Relaxed surfaces of Sc4ZrN5 (Immm)

Miller indices refer to the conventional cell with roughly a = 3.2 Å, b = 4.5 Å, c = 16.0 Å. A slab's termination, or an adsorbate's site, needn't be the most stable one. Unless it was free, the lattice is the bulk crystal's, which may come from another functional.

A (105) slab (25 N, 20 Sc and 5 Zr atoms), relaxed in r2SCAN:
50
Lattice="4.5081 0 0 -2.254 11.2905 0 0 0 24.0833" pbc="T T F"
N 2.254 4.543 7.548
N 0 6.778 7.542
Sc 0 0.009 7.608
Sc 2.254 2.216 7.594
N 0 2.255 7.559
Sc 0 4.477 7.584
Zr 2.254 6.801 7.61
N 2.254 9.004 7.557
Sc 0 9.08 7.623
N 0 11.284 7.56
N 2.254 6.781 9.722
Sc 0 2.232 9.777
N 2.254 2.255 9.758
N 0 4.515 9.76
Zr 2.254 4.491 9.803
Sc 0 6.801 9.82
N 0 9.032 9.772
Sc 2.254 9.064 9.818
Sc 0 11.288 9.799
N 2.254 11.285 9.768
N 0 2.261 12.042
Zr 2.254 2.261 12.042
N 2.254 4.533 12.041
N 0 6.78 12.037
Sc 0 9.03 12.029
N 2.254 9.032 12.046
N 0 11.28 12.042
Sc 2.254 11.273 12.029
Sc 0 4.539 12.055
Sc 2.254 6.783 12.054
N 0 0.007 14.324
Zr 2.254 0.031 14.281
Sc 0 2.29 14.306
N 2.254 2.267 14.326
N 0 4.527 14.315
Sc 2.254 4.524 14.284
Sc 0 6.749 14.265
N 2.254 6.781 14.312
Sc 2.254 9.012 14.263
N 0 9.031 14.362
Sc 0 0.045 16.5
N 0 2.266 16.524
Sc 2.254 2.306 16.489
Sc 0 4.512 16.475
N 2.254 4.528 16.523
Sc 2.254 6.733 16.461
N 0 6.808 16.526
Zr 0 9.011 16.474
N 2.254 9.034 16.541
N 0 11.269 16.535

A (107) slab (30 N, 24 Sc and 6 Zr atoms), relaxed in r2SCAN with the first 24 atoms held:
60
Lattice="4.5081 0 0 -2.254 13.7348 0 0 0 25.7948" pbc="T T F"
N 2.254 0.369 10.833
Sc 0 0.395 10.87
N 0 2.602 11.212
Sc 2.254 2.614 11.229
Sc 0 4.817 11.566
N 2.254 4.829 11.582
Sc 2.254 7.036 11.925
N 0 7.062 11.962
Zr 0 9.284 12.326
N 2.254 9.284 12.326
N 0 11.506 12.689
Sc 2.254 11.532 12.726
N 0 0.004 13.069
Sc 2.254 0.016 13.085
Sc 0 2.219 13.422
N 2.254 2.231 13.439
Sc 2.254 4.438 13.781
N 0 4.464 13.818
Zr 0 6.686 14.182
N 2.254 6.686 14.182
N 0 8.908 14.545
Sc 2.254 8.934 14.582
N 2.254 11.141 14.925
Sc 0 11.153 14.942
N 0 8.043 7.511
Sc 2.254 8.074 7.53
N 2.254 10.096 7.929
Sc 0 10.078 7.956
N 0 12.316 8.284
Sc 2.254 12.261 8.318
N 0 0.751 8.638
Zr 2.254 0.756 8.724
N 2.254 2.942 9.012
Sc 0 2.978 9.087
N 0 5.117 9.41
Sc 2.254 5.108 9.444
Sc 0 7.336 9.539
N 2.254 7.391 9.576
Sc 2.254 9.643 10.115
N 0 9.678 10.096
Zr 0 11.878 10.509
N 2.254 11.89 10.459
Sc 2.254 13.329 15.231
N 0 13.356 15.31
Sc 2.254 1.82 15.597
N 0 1.835 15.713
N 2.254 4.119 16.206
Zr 0 4.176 16.185
Sc 2.254 6.449 16.348
N 0 6.363 16.375
Sc 0 8.607 16.709
N 2.254 8.555 16.752
N 0 10.762 17.113
Sc 2.254 10.766 17.066
Sc 0 12.916 17.412
N 2.254 12.953 17.497
Zr 0 1.375 17.769
N 2.254 1.417 17.865
Sc 2.254 3.445 18.239
N 0 3.474 18.259

A (107) slab (30 N, 24 Sc and 6 Zr atoms), relaxed in r2SCAN:
60
Lattice="4.5081 0 0 -2.254 13.7348 0 0 0 25.8011" pbc="T T F"
Sc 0 7.69 7.518
N 2.254 7.674 7.5
N 0 9.737 7.92
Sc 2.254 9.715 7.96
N 2.254 11.945 8.287
Zr 0 11.957 8.369
N 2.254 0.358 8.688
Sc 0 0.416 8.766
N 0 2.57 9.07
Sc 2.254 2.575 9.122
N 2.254 4.731 9.432
Sc 0 4.684 9.453
Sc 2.254 6.933 9.53
N 0 7.036 9.586
Zr 0 9.268 10.137
N 2.254 9.31 10.094
N 0 11.532 10.44
Sc 2.254 11.544 10.545
N 0 0.012 10.877
Sc 2.254 0.038 10.936
Sc 0 2.218 11.291
N 2.254 2.22 11.256
N 0 4.447 11.604
Sc 2.254 4.443 11.601
Zr 0 6.668 11.936
N 2.254 6.678 11.932
N 0 8.912 12.31
Sc 2.254 8.905 12.314
Sc 0 11.146 12.716
N 2.254 11.146 12.701
N 0 13.363 13.1
Sc 2.254 13.363 13.085
N 0 1.862 13.491
Sc 2.254 1.869 13.487
Zr 0 4.107 13.865
N 2.254 4.096 13.869
N 0 6.327 14.197
Sc 2.254 6.331 14.2
Sc 0 8.557 14.51
N 2.254 8.554 14.545
Sc 2.254 10.737 14.866
N 0 10.763 14.925
Sc 0 12.965 15.256
N 2.254 12.977 15.362
Zr 0 1.506 15.664
N 2.254 1.464 15.707
N 0 3.738 16.215
Sc 2.254 3.841 16.271
Sc 0 6.091 16.348
N 2.254 6.044 16.369
N 0 8.204 16.731
Sc 2.254 8.199 16.679
Sc 0 10.358 17.035
N 2.254 10.416 17.113
Zr 2.254 12.552 17.432
N 0 12.564 17.514
Sc 2.254 1.059 17.841
N 0 1.037 17.882
Sc 0 3.084 18.283
N 2.254 3.1 18.301

A (103) slab (40 N, 32 Sc and 8 Zr atoms), relaxed in r2SCAN:
80
Lattice="4.5081 0 0 0 18.6222 0 0 0 25.9526" pbc="T T F"
N 2.254 18.349 7.485
Zr 0 18.325 7.562
Sc 0 6.826 8.045
N 2.254 6.9 8.055
N 0 16.377 8.101
Sc 2.254 16.297 8.192
N 0 4.878 8.631
Sc 2.254 4.847 8.693
Sc 0 14.173 8.744
N 2.254 14.202 8.683
N 2.254 2.748 9.195
Sc 0 2.791 9.237
N 0 12.08 9.23
Sc 2.254 12.1 9.282
N 0 0.517 9.521
Sc 2.254 0.606 9.588
N 2.254 9.929 9.724
Sc 0 10.019 9.758
N 0 7.707 10.018
Zr 2.254 7.769 10.007
Zr 0 16.94 10.325
N 2.254 16.939 10.267
N 2.254 5.48 10.745
Sc 0 5.449 10.79
N 0 14.768 10.839
Sc 2.254 14.753 10.867
N 0 3.267 11.307
Sc 2.254 3.24 11.352
Sc 0 12.609 11.408
N 2.254 12.598 11.392
Sc 0 1.093 11.892
N 2.254 1.079 11.863
N 0 10.405 11.861
Sc 2.254 10.422 11.896
N 2.254 8.215 12.338
Sc 0 8.253 12.376
Sc 2.254 17.576 12.44
N 0 17.536 12.458
N 0 6.048 12.906
Zr 2.254 6.047 12.897
N 2.254 15.316 13.047
Zr 0 15.316 13.055
Sc 0 3.788 13.513
N 2.254 3.828 13.495
N 0 13.148 13.615
Sc 2.254 13.111 13.577
Sc 2.254 1.648 14.061
N 0 1.663 14.09
Sc 0 10.942 14.056
N 2.254 10.959 14.091
Sc 2.254 8.754 14.545
N 0 8.766 14.561
Sc 0 18.124 14.601
N 2.254 18.096 14.646
Sc 0 6.61 15.086
N 2.254 6.595 15.114
N 0 15.883 15.208
Sc 2.254 15.915 15.163
Zr 2.254 4.424 15.628
N 0 4.425 15.686
Zr 0 13.595 15.946
N 2.254 13.657 15.935
Sc 2.254 11.344 16.194
N 0 11.435 16.229
Sc 0 2.135 16.365
N 2.254 2.224 16.431
Sc 0 9.263 16.671
N 2.254 9.284 16.723
Sc 2.254 18.572 16.716
N 0 18.616 16.757
Sc 2.254 7.191 17.209
N 0 7.161 17.269
Sc 0 16.516 17.26
N 2.254 16.486 17.322
Sc 0 5.066 17.761
N 2.254 4.987 17.852
N 0 14.463 17.897
Sc 2.254 14.538 17.908
Zr 2.254 3.038 18.39
N 0 3.015 18.467

A (103) slab (20 N, 16 Sc and 4 Zr atoms), relaxed in r2SCAN with the first 16 atoms held:
40
Lattice="4.5081 0 0 -2.254 9.3111 0 0 0 25.4235" pbc="T T F"
Sc 0 5.447 10.767
N 2.254 5.486 10.791
N 0 3.287 11.333
Sc 2.254 3.269 11.322
Sc 0 1.115 11.892
N 2.254 1.097 11.881
Sc 0 8.248 12.447
N 2.254 8.209 12.424
N 0 6.026 12.976
Zr 2.254 6.026 12.976
Sc 0 3.805 13.505
N 2.254 3.844 13.529
N 0 1.644 14.071
Sc 2.254 1.627 14.061
N 0 8.766 14.62
Sc 2.254 8.784 14.63
N -0.004 9.09 7.463
Zr 2.257 9.071 7.543
Sc 0 7.039 8.143
N 2.254 7.11 8.059
N 0 4.914 8.628
Sc 2.254 4.894 8.693
Sc 0 2.839 9.223
N 2.254 2.807 9.187
N 0 0.553 9.513
Sc 2.254 0.64 9.578
N 0 7.655 10.223
Zr 2.254 7.668 10.286
Sc 0 6.608 15.134
N 2.254 6.58 15.178
Zr 2.254 4.318 15.893
N 0 4.368 15.886
Sc 0 2.083 16.166
N 2.254 2.15 16.21
Sc 2.254 0.012 16.711
N 0 0.028 16.763
Sc 2.254 7.212 17.249
N 0 7.179 17.307
Sc 0 5.235 17.871
N 2.254 5.156 17.852
